Relaxed surfaces of KBC7 (Pm)

Miller indices refer to the conventional cell with roughly a = 4.4 Å, b = 7.6 Å, c = 10.7 Å, beta = 90.2°. A slab's termination, or an adsorbate's site, needn't be the most stable one. Unless it was free, the lattice is the bulk crystal's, which may come from another functional.

A (001) slab (3 B, 21 C and 3 K atoms), relaxed in r2SCAN with the first 14 atoms held:
27
Lattice="4.3751 0 0 0 7.5712 0 0 0 23.47" pbc="T T F"
K 0.03 0 10.494
K 2.183 3.786 10.531
B 1.671 0 13.056
C 3.181 0 13.066
C 0.914 1.309 13.064
C 3.856 1.266 13.068
C 1.671 2.526 13.099
C 3.1 2.481 13.083
C 0.993 3.786 13.112
B 3.86 3.786 13.106
C 1.671 5.045 13.099
C 3.1 5.091 13.083
C 0.914 6.262 13.064
C 3.856 6.305 13.068
C 1.323 0 7.843
B 2.829 0 7.835
C 0.643 1.283 7.838
C 3.587 1.319 7.846
C 1.397 2.532 7.833
C 2.858 2.546 7.83
C 0.668 3.786 7.827
C 3.58 3.786 7.823
C 1.397 5.039 7.833
C 2.858 5.026 7.83
C 0.643 6.288 7.838
C 3.587 6.252 7.846
K 0.088 0 15.557

A (001) slab (6 B, 42 C and 6 K atoms), relaxed in r2SCAN with the first 4 atoms held:
54
Lattice="7.5712 0 0 0 8.7502 0 0 0 26.2439" pbc="T T F"
K 3.786 2.192 13.305
K 0 4.346 13.268
K 3.786 6.567 13.305
K 0 8.721 13.268
K 0 8.737 8.06
C 3.786 0.808 10.543
C 2.548 1.537 10.546
C 5.024 1.537 10.546
C 2.533 2.992 10.541
C 5.039 2.992 10.541
C 0 3.07 10.546
C 1.284 3.747 10.539
C 3.786 3.725 10.536
C 6.288 3.747 10.539
C 1.319 5.177 10.545
C 3.786 5.181 10.535
C 6.252 5.177 10.545
B 0 5.928 10.544
C 2.546 5.907 10.541
C 5.025 5.907 10.541
C 3.786 8.099 10.549
C 1.319 0.805 10.576
C 6.253 0.805 10.576
B 0 1.565 10.581
C 0 7.438 10.576
C 2.535 7.364 10.553
C 5.037 7.364 10.553
C 1.287 8.119 10.577
C 6.285 8.119 10.577
B 0 2.7 15.804
C 1.308 3.462 15.81
C 6.263 3.462 15.81
C 1.266 4.897 15.814
C 6.305 4.897 15.814
C 0 5.576 15.814
C 2.48 5.654 15.843
C 5.091 5.654 15.843
B 0 7.086 15.846
C 1.309 7.84 15.849
C 6.263 7.84 15.849
C 1.263 0.519 15.862
B 3.786 0.517 15.881
C 6.308 0.519 15.862
C 0 1.192 15.856
C 2.478 1.275 15.858
C 5.093 1.275 15.858
C 2.525 2.704 15.862
C 5.046 2.704 15.862
C 3.786 3.383 15.875
B 3.786 4.892 15.865
C 2.524 7.084 15.869
C 5.047 7.084 15.869
C 3.786 7.76 15.885
K 0 4.266 18.306

A (011) slab (12 B, 84 C and 12 K atoms), relaxed in r2SCAN with the first 36 atoms held:
108
Lattice="8.7502 0 0 -0.0534 13.0946 0 0 0 28.0204" pbc="T T F"
B 1.618 2.275 12.435
C 3.127 2.267 12.44
B 5.993 2.275 12.435
C 7.502 2.267 12.44
C 0.592 8.766 12.475
C 3.507 8.769 12.473
C 4.967 8.766 12.475
C 7.882 8.769 12.473
C 0.861 3.026 13.507
C 3.803 2.997 13.474
C 5.236 3.026 13.507
C 8.178 2.997 13.474
C 1.324 9.487 13.497
C 2.781 9.482 13.484
C 5.699 9.487 13.497
C 7.156 9.482 13.484
K 0.037 0.126 13.957
K 4.412 0.126 13.957
K 2.129 6.525 14.063
K 6.505 6.525 14.063
C 1.617 3.701 14.52
C 3.046 3.687 14.474
C 5.993 3.701 14.52
C 7.421 3.687 14.474
C 0.569 10.204 14.52
C 3.511 10.182 14.494
C 4.945 10.204 14.52
C 7.886 10.182 14.494
C 0.94 4.419 15.555
B 3.807 4.423 15.552
C 5.315 4.419 15.555
B 8.182 4.423 15.552
C 1.248 10.946 15.569
B 2.756 10.945 15.57
C 5.623 10.946 15.569
B 7.131 10.945 15.57
K 2.587 2.276 7.684
C 7.924 5.881 8.225
C 2.968 12.388 8.165
C 3.513 5.527 8.348
C 7.39 12.075 8.261
C 0.357 6.108 8.537
K 0.433 9.907 8.523
C 1.783 12.585 8.505
C 6.261 12.476 8.642
C 4.631 6.021 8.652
C 0.904 0.059 9.346
B 7.094 6.631 9.31
B 3.797 13.091 9.311
C 5.351 0.016 9.392
B 2.784 6.514 9.406
C 1.281 6.636 9.415
C 5.592 6.651 9.419
B 8.094 13.053 9.353
C 1.619 0.806 10.373
C 3.059 0.807 10.375
C 5.995 0.783 10.421
C 7.424 0.778 10.428
C 7.876 7.368 10.431
C 3.509 7.32 10.491
C 0.57 7.36 10.453
C 4.942 7.363 10.48
K 8.673 4.22 10.684
K 4.455 4.303 10.912
C 0.864 1.503 11.37
C 3.802 1.521 11.393
C 5.23 1.505 11.38
C 8.182 1.505 11.406
C 2.777 8.049 11.469
C 1.323 8.055 11.469
C 5.704 8.067 11.468
C 7.156 8.068 11.452
C 1.611 5.157 16.601
C 3.039 5.194 16.61
C 5.997 5.157 16.598
C 7.423 5.193 16.616
C 0.563 11.712 16.582
C 3.514 11.72 16.62
C 4.939 11.703 16.587
C 7.889 11.729 16.614
K 0.052 8.921 17.448
C 3.801 5.841 17.626
C 5.236 5.837 17.626
C 0.866 5.869 17.621
C 8.181 5.868 17.617
C 5.699 12.447 17.577
C 1.322 12.455 17.571
C 2.774 12.454 17.596
C 7.151 12.471 17.585
K 4.41 9.043 17.847
K 4.259 3.082 18.291
C 0.623 0.121 18.541
C 7.947 0.137 18.55
C 3.572 0.1 18.575
C 5.003 0.097 18.559
C 7.479 6.537 18.708
C 3.137 6.45 18.763
B 1.633 6.534 18.782
B 5.975 6.481 18.8
C 1.471 0.807 19.434
C 5.831 0.84 19.444
C 7.099 0.832 19.435
C 2.735 0.823 19.462
C 8.414 7.076 19.561
C 4.085 6.839 19.672
C 0.838 7.314 19.92
C 5.242 7.036 20.13
K 7.211 5.397 21.428

A (012) slab (9 B, 63 C and 9 K atoms), relaxed in r2SCAN with the first 50 atoms held:
81
Lattice="4.3751 0 0 -0.0534 18.5321 0 0 0 31.5465" pbc="T T F"
C 1.302 1.575 12.145
B 2.809 1.574 12.146
B 1.618 10.887 12.08
C 3.127 10.881 12.088
K 2.129 15.436 12.199
C 3.803 11.915 12.82
C 0.861 11.952 12.841
C 0.623 2.626 12.885
C 3.564 2.652 12.907
C 3.046 12.898 13.532
C 1.377 3.65 13.6
C 2.834 3.663 13.605
C 1.617 12.927 13.571
K 0.037 9.369 14.232
C 0.645 4.675 14.319
C 3.56 4.676 14.316
C 0.94 13.948 14.308
B 3.807 13.951 14.303
K 0.03 0.019 14.351
C 1.377 5.695 15.043
C 2.834 5.686 15.032
C 1.617 14.985 15.023
C 3.046 15.031 15.037
C 0.861 16 15.696
C 3.803 16.032 15.725
C 0.623 6.712 15.768
C 3.564 6.682 15.751
B 1.618 17.074 16.445
C 1.302 7.762 16.51
B 2.809 7.761 16.511
C 3.127 17.068 16.453
K 2.183 3.091 16.564
C 0.861 18.139 17.205
C 3.803 18.101 17.185
C 0.623 8.813 17.25
C 3.564 8.839 17.272
C 1.671 0.581 17.936
C 3.1 0.553 17.897
C 1.377 9.837 17.965
C 2.834 9.85 17.97
K 0.037 15.555 18.597
C 0.993 1.603 18.673
B 3.86 1.606 18.668
K 0.03 6.205 18.716
C 0.645 10.861 18.684
C 3.56 10.863 18.681
C 1.671 2.639 19.388
C 3.1 2.685 19.402
C 1.377 11.881 19.408
C 2.834 11.873 19.397
C 1.196 13.699 8.178
B 2.539 14.057 8.197
C 3.534 14.96 8.749
C 0.591 14.876 8.754
K 3.904 11.593 9.119
C 1.321 15.99 9.349
C 2.775 16.015 9.349
C 0.592 17.042 10.007
C 3.508 17.048 10.005
C 1.32 18.064 10.706
C 2.782 18.054 10.7
C 0.864 9.735 11.253
C 0.619 0.541 11.415
C 3.568 0.507 11.408
C 4.056 10.054 11.509
C 0.565 12.877 20.013
C 3.645 12.863 20.021
C 0.915 3.652 20.08
C 3.853 3.693 20.105
B 1.67 4.733 20.831
C 3.178 4.738 20.844
C 0.911 5.813 21.579
C 3.854 5.8 21.566
K 0.561 10.883 22.119
C 1.669 6.823 22.238
C 3.104 6.827 22.238
K 0.096 3.35 22.849
C 0.992 7.908 22.915
B 3.854 7.98 22.925
C 1.961 8.749 23.409
C 3.094 9.269 23.568

A (011) slab (6 B, 42 C and 6 K atoms), relaxed in r2SCAN with the first 27 atoms held:
54
Lattice="4.3751 0 0 -0.0534 13.0946 0 0 0 28.9492" pbc="T T F"
C 0.861 3.026 11.895
C 3.803 2.997 11.863
C 1.324 9.487 11.885
C 2.781 9.482 11.872
K 0.037 0.126 12.346
K 2.129 6.525 12.451
C 1.617 3.701 12.908
C 3.046 3.687 12.862
C 0.569 10.204 12.908
C 3.511 10.182 12.882
C 0.94 4.419 13.944
B 3.807 4.423 13.94
C 1.248 10.946 13.957
B 2.756 10.945 13.958
C 1.617 5.158 14.964
C 3.046 5.197 14.992
C 0.569 11.691 15.006
C 3.511 11.708 15.035
K -0.024 8.743 15.519
C 0.861 5.89 15.937
C 3.803 5.911 15.974
C 1.324 12.418 16.021
C 2.781 12.428 16.03
C 0.645 0.049 17.04
C 3.56 0.052 17.038
C 3.127 6.645 17.006
B 1.618 6.653 17
C 1.193 6.247 8.024
K 3.902 3.94 8.248
B 2.537 6.569 8.169
C 0.589 7.15 8.97
C 3.531 7.228 8.998
C 0.851 1.502 9.604
C 1.319 7.992 9.912
C 2.775 8.012 9.921
C 4.051 1.709 9.983
B 1.616 2.287 10.764
C 3.116 2.283 10.809
C 0.592 8.759 10.886
C 3.508 8.765 10.888
C 1.39 0.81 18.002
C 2.82 0.804 18.008
C 3.803 7.417 18.032
C 0.858 7.43 18.051
K 0.04 4.43 18.48
C 0.564 1.549 18.901
C 3.648 1.534 18.911
C 1.619 8.208 18.97
C 3.053 8.212 18.968
C 0.944 9.059 19.926
B 3.804 9.127 19.954
K 0.592 12.21 20.474
C 1.92 9.718 20.635
C 3.047 10.181 20.947
